Relaxed surfaces of TaNb2Mo3 (P-3m1)

Miller indices refer to the conventional cell with roughly a = 4.6 Å, c = 5.6 Å. A slab's termination, or an adsorbate's site, needn't be the most stable one. Unless it was free, the lattice is the bulk crystal's, which may come from another functional.

A (01-12) slab (15 Mo, 10 Nb and 5 Ta atoms), relaxed in r2SCAN:
30
Lattice="4.5494 0 0 0 9.6538 0 0 0 24.0227" pbc="T T F"
Mo 0 1.611 7.514
Nb 2.275 3.228 7.507
Mo 0 4.83 7.507
Ta 2.275 6.432 7.535
Mo 0 8.036 7.5
Nb 2.275 9.644 7.519
Mo 2.275 1.611 9.714
Nb 0 3.211 9.742
Mo 2.275 4.822 9.721
Nb 0 6.44 9.734
Mo 2.275 8.042 9.725
Ta 0 9.652 9.733
Nb 2.275 0.005 11.998
Mo 0 1.605 12.013
Ta 2.275 3.216 12.011
Mo 0 4.826 12.01
Nb 2.275 6.426 12.025
Mo 0 8.043 12.011
Mo 2.275 1.61 14.302
Nb 0 3.221 14.281
Mo 2.275 4.821 14.309
Ta 0 6.434 14.29
Mo 2.275 8.043 14.298
Nb 0 9.645 14.289
Ta 2.275 0 16.488
Mo 0 1.601 16.516
Nb 2.275 3.204 16.516
Mo 0 4.821 16.508
Nb 2.275 6.441 16.503
Mo 0 8.05 16.522

A (11-20) slab (15 Mo, 10 Nb and 5 Ta atoms), relaxed in r2SCAN:
30
Lattice="5.5771 0 0 0 7.8798 0 0 0 23.9988" pbc="T T F"
Ta 0 0 7.529
Mo 2.789 0 7.498
Nb 1.842 2.619 7.504
Mo 4.639 2.623 7.502
Mo 0.938 5.256 7.502
Nb 3.736 5.261 7.504
Mo 0.931 1.314 9.711
Nb 3.724 1.316 9.727
Ta 0 3.94 9.726
Mo 2.789 3.94 9.706
Nb 1.853 6.564 9.727
Mo 4.646 6.566 9.711
Ta 0 0 11.999
Mo 2.789 0 11.999
Nb 1.846 2.627 11.999
Mo 4.641 2.627 11.999
Mo 0.936 5.253 11.999
Nb 3.731 5.253 11.999
Mo 0.931 1.314 14.287
Nb 3.724 1.316 14.272
Ta 0 3.94 14.273
Mo 2.789 3.94 14.293
Nb 1.853 6.564 14.272
Mo 4.646 6.566 14.287
Ta 0 0 16.47
Mo 2.789 0 16.501
Nb 1.842 2.619 16.495
Mo 4.639 2.623 16.497
Mo 0.938 5.256 16.497
Nb 3.736 5.261 16.495

A (10-10) slab (12 Mo, 8 Nb and 4 Ta atoms), relaxed in r2SCAN:
24
Lattice="4.5494 0 0 0 5.5771 0 0 0 29.3462" pbc="T T F"
Nb 0 1.748 7.61
Mo 0 4.59 7.621
Mo 2.275 2.78 8.742
Ta 2.275 5.567 8.77
Mo 0 0.939 10.056
Nb 0 3.73 10.064
Nb 2.275 1.844 11.399
Mo 2.275 4.64 11.388
Ta 0 0.001 12.699
Mo 0 2.79 12.702
Mo 2.275 0.937 14.018
Nb 2.275 3.735 14.023
Nb 0 1.842 15.324
Mo 0 4.64 15.328
Mo 2.275 2.787 16.644
Ta 2.275 5.576 16.647
Nb 0 3.733 17.948
Mo 0 0.938 17.958
Nb 2.275 1.847 19.283
Mo 2.275 4.639 19.29
Ta 0 0.01 20.576
Mo 0 2.797 20.605
Mo 2.275 0.987 21.725
Nb 2.275 3.829 21.736

A (0001) slab (9 Mo, 6 Nb and 3 Ta atoms), relaxed in r2SCAN with the first 8 atoms held:
18
Lattice="4.5494 0 0 -2.2747 3.9399 0 0 0 30.6907" pbc="T T F"
Nb 2.275 1.313 12.086
Mo 0 0 13.027
Nb 0 2.627 13.968
Mo 2.275 1.313 14.882
Ta 0 0 15.816
Mo 0 2.627 16.75
Nb 2.275 1.313 17.664
Mo 0 0 18.604
Mo 0 0 7.718
Nb 0 2.627 8.462
Mo 2.275 1.313 9.202
Ta 0 0 10.249
Mo 0 2.627 11.141
Nb 0 2.627 19.539
Mo 2.275 1.313 20.464
Ta 0 0 21.415
Mo 0 2.627 22.238
Nb 2.275 1.313 23.001

A (01-11) slab (30 Mo, 20 Nb and 10 Ta atoms), relaxed in r2SCAN:
60
Lattice="4.5494 0 0 0 13.6568 0 0 0 30.9896" pbc="T T F"
Mo 0 2.354 7.768
Nb 2.275 3.879 8.093
Nb 0 10.677 8.214
Mo 0 5.318 8.589
Mo 2.275 12.161 8.627
Ta 2.275 6.847 9.091
Ta 0 13.632 9.098
Mo 2.275 1.55 9.482
Mo 0 8.34 9.6
Nb 2.275 9.836 10.1
Nb 0 3.038 10.175
Mo 2.275 4.562 10.645
Mo 0 11.368 10.654
Nb 0 6.097 11.183
Nb 2.275 12.897 11.181
Mo 0 0.751 11.727
Mo 2.275 7.58 11.716
Ta 2.275 2.271 12.284
Ta 0 9.1 12.274
Mo 0 3.798 12.814
Mo 2.275 10.621 12.804
Nb 2.275 5.304 13.351
Nb 0 12.128 13.357
Mo 0 6.825 13.877
Mo 2.275 13.653 13.886
Nb 0 1.516 14.413
Nb 2.275 8.348 14.416
Mo 2.275 3.022 14.961
Mo 0 9.853 14.965
Ta 0 4.547 15.495
Ta 2.275 11.375 15.495
Mo 2.275 6.071 16.029
Mo 0 12.896 16.025
Nb 2.275 0.745 16.574
Nb 0 7.577 16.576
Mo 0 2.268 17.112
Mo 2.275 9.097 17.104
Nb 2.275 3.789 17.638
Nb 0 10.622 17.632
Mo 0 5.295 18.176
Mo 2.275 12.129 18.186
Ta 2.275 6.822 18.706
Ta 0 13.65 18.716
Mo 2.275 1.513 19.273
Mo 0 8.342 19.263
Nb 0 2.996 19.807
Nb 2.275 9.853 19.808
Mo 2.275 4.531 20.344
Mo 0 11.382 20.336
Nb 0 6.055 20.815
Nb 2.275 12.914 20.889
Mo 0 0.753 21.39
Mo 2.275 7.543 21.508
Ta 2.275 2.246 21.899
Ta 0 9.118 21.892
Mo 0 3.775 22.4
Mo 2.275 10.589 22.363
Nb 0 12.072 22.775
Nb 2.275 5.214 22.897
Mo 0 6.739 23.221

A (12-32) slab (24 Mo, 16 Nb and 8 Ta atoms), relaxed in r2SCAN:
48
Lattice="7.1973 0 0 1.446 10.5736 0 0 0 24.1055" pbc="T T F"
Mo 2.209 1.128 7.637
Nb 7.264 2.856 7.628
Mo 5.063 4.676 7.616
Ta 2.949 6.401 7.629
Mo 7.98 8.175 7.63
Nb 5.857 9.933 7.619
Mo 0.735 5.266 8.746
Mo 3.623 8.795 8.744
Mo 5.059 1.747 8.755
Nb 2.904 3.515 8.769
Nb 5.768 7.025 8.769
Ta 1.467 10.555 8.783
Nb 2.875 0.585 10.074
Mo 0.72 2.35 10.063
Ta 5.759 4.111 10.069
Mo 3.595 5.872 10.069
Nb 1.446 7.633 10.068
Mo 6.48 9.401 10.054
Nb 5.772 1.176 11.402
Mo 3.605 2.933 11.397
Nb 1.435 4.687 11.407
Mo 6.487 6.456 11.391
Ta 4.323 8.221 11.398
Mo 2.165 9.979 11.399
Mo 3.594 0.005 12.707
Ta 1.436 1.762 12.707
Mo 6.47 3.528 12.715
Nb 4.324 5.297 12.698
Mo 2.154 7.051 12.709
Nb 7.185 8.807 12.704
Nb 4.314 2.35 14.038
Mo 2.165 4.112 14.036
Ta 7.198 5.873 14.037
Mo 5.04 7.634 14.043
Nb 2.884 9.399 14.031
Mo 6.477 0.583 14.051
Nb 7.188 2.959 15.336
Nb 2.856 6.469 15.336
Ta 5.738 10.003 15.322
Mo 2.136 1.188 15.362
Mo 5.025 4.718 15.36
Mo 7.898 8.236 15.351
Nb 7.1 0.051 16.486
Mo 4.977 1.809 16.475
Ta 2.811 3.582 16.476
Mo 7.894 5.308 16.49
Nb 5.693 7.127 16.478
Mo 3.551 8.855 16.468

A (10-14) slab (24 Mo, 16 Nb and 8 Ta atoms), relaxed in r2SCAN:
48
Lattice="4.5494 0 0 0 16.7173 0 0 0 24.1218" pbc="T T F"
Mo 0 0.978 7.63
Nb 0 3.837 7.64
Mo 0 6.584 7.625
Ta 0 9.378 7.644
Mo 0 12.136 7.649
Nb 0 14.968 7.618
Nb 2.275 0.035 8.788
Mo 2.275 2.818 8.754
Ta 2.275 5.607 8.789
Mo 2.275 8.382 8.762
Nb 2.275 11.169 8.765
Mo 2.275 13.968 8.75
Ta 0 1.867 10.073
Mo 0 4.652 10.074
Nb 0 7.436 10.077
Mo 0 10.217 10.077
Nb 0 13.005 10.084
Mo 0 15.787 10.059
Mo 2.275 0.937 11.403
Nb 2.275 3.719 11.398
Mo 2.275 6.515 11.407
Nb 2.275 9.308 11.427
Mo 2.275 12.086 11.399
Ta 2.275 14.864 11.401
Mo 0 2.781 12.715
Nb 0 5.577 12.724
Mo 0 8.359 12.719
Ta 0 11.149 12.721
Mo 0 13.927 12.723
Nb 0 16.705 12.695
Nb 2.275 1.86 14.045
Mo 2.275 4.644 14.048
Ta 2.275 7.429 14.049
Nb 2.275 13.008 14.038
Mo 2.275 15.796 14.045
Mo 2.275 10.226 14.063
Ta 0 3.689 15.333
Nb 0 9.261 15.334
Mo 0 0.914 15.36
Mo 0 6.478 15.368
Mo 0 12.045 15.372
Nb 0 14.844 15.357
Mo 2.275 2.712 16.497
Nb 2.275 5.459 16.481
Mo 2.275 8.318 16.492
Nb 2.275 11.046 16.504
Mo 2.275 13.878 16.473
Ta 2.275 16.636 16.478

A (02-21) slab (36 Mo, 24 Nb and 12 Ta atoms), relaxed in r2SCAN:
72
Lattice="4.5494 0 0 0 23.6593 0 0 0 26.0449" pbc="T T F"
Mo 2.275 22.29 7.745
Mo 0 2.616 7.77
Mo 0 10.481 7.786
Nb 2.275 3.988 8.477
Nb 0 7.885 8.493
Ta 2.275 11.8 8.511
Nb 2.275 19.773 8.496
Ta 0 23.618 8.476
Nb 0 15.769 8.612
Mo 2.275 1.316 9.21
Mo 0 5.247 9.323
Mo 2.275 9.214 9.308
Mo 0 13.103 9.337
Mo 0 21.039 9.303
Mo 2.275 17.083 9.366
Ta 2.275 6.59 10.198
Nb 2.275 14.449 10.2
Ta 0 18.385 10.208
Nb 0 2.62 10.263
Nb 0 10.504 10.295
Nb 2.275 22.339 10.276
Mo 2.275 3.953 11.134
Mo 0 7.873 11.121
Mo 0 15.767 11.139
Mo 2.275 19.716 11.12
Mo 0 0 11.154
Mo 2.275 11.823 11.171
Ta 2.275 1.316 12.099
Nb 0 5.276 12.076
Nb 2.275 9.171 12.113
Ta 0 13.141 12.098
Nb 2.275 17.096 12.069
Nb 0 21.007 12.092
Mo 0 2.644 13.031
Mo 2.275 6.552 13.014
Mo 0 10.509 13.032
Mo 2.275 14.469 13.023
Mo 0 18.385 13.021
Mo 2.275 22.346 13.013
Nb 0 0.024 13.932
Ta 0 7.879 13.946
Ta 2.275 19.714 13.947
Nb 2.275 3.919 13.969
Nb 2.275 11.848 13.953
Nb 0 15.758 13.976
Mo 2.275 1.322 14.923
Mo 0 5.243 14.911
Mo 2.275 9.195 14.891
Mo 0 13.139 14.925
Mo 2.275 17.087 14.906
Mo 0 21.031 14.873
Nb 2.275 22.351 15.749
Ta 0 2.605 15.846
Nb 2.275 6.575 15.782
Nb 0 10.515 15.769
Ta 2.275 14.469 15.837
Nb 0 18.405 15.845
Mo 2.275 3.948 16.722
Mo 2.275 11.816 16.742
Mo 0 15.771 16.679
Mo 2.275 19.751 16.708
Mo 0 23.641 16.737
Mo 0 7.879 16.835
Nb 2.275 17.086 17.433
Nb 0 13.082 17.548
Ta 0 21.054 17.533
Nb 2.275 1.31 17.552
Nb 0 5.207 17.568
Ta 2.275 9.236 17.569
Mo 2.275 6.579 18.275
Mo 0 10.564 18.3
Mo 2.275 22.374 18.259
